Relaxed structures from a DFT study of gaseous La(SH)2; name: bis(sulfanyl)lanthanum

They can include metastable forms and fragments. An ion may have rearranged or come apart. Learned potentials proposed many of the starting structures.

The neutral form of La(SH)2 (2 H, 1 La and 2 S atoms, doublet), relaxed in ωB97X-D3(BJ):
5
pbc="F F F"
La -1.319 0.421 -0.221
S -0.892 -2.2 -0.144
H 0.428 -2.105 -0.374
S 0.959 1.778 -0.282
H 0.824 2.106 1.02

The cation of La(SH)2 (2 H, 1 La and 2 S atoms, charge +1, singlet), relaxed in ωB97X-D3(BJ):
5
pbc="F F F"
La -1.545 0.448 -0.464
S -0.67 -1.97 -0.291
H 0.585 -1.673 0.094
S 0.35 2.065 0.199
H 1.281 1.13 0.462

The anion of La(SH)2 (2 H, 1 La and 2 S atoms, charge -1, singlet), relaxed in ωB97X-D3(BJ):
5
pbc="F F F"
La -0.308 0.076 0.081
S 0.027 -2.578 -0.381
H -1.294 -2.747 -0.137
S 1.317 2.25 0.026
H 0.257 3 0.41
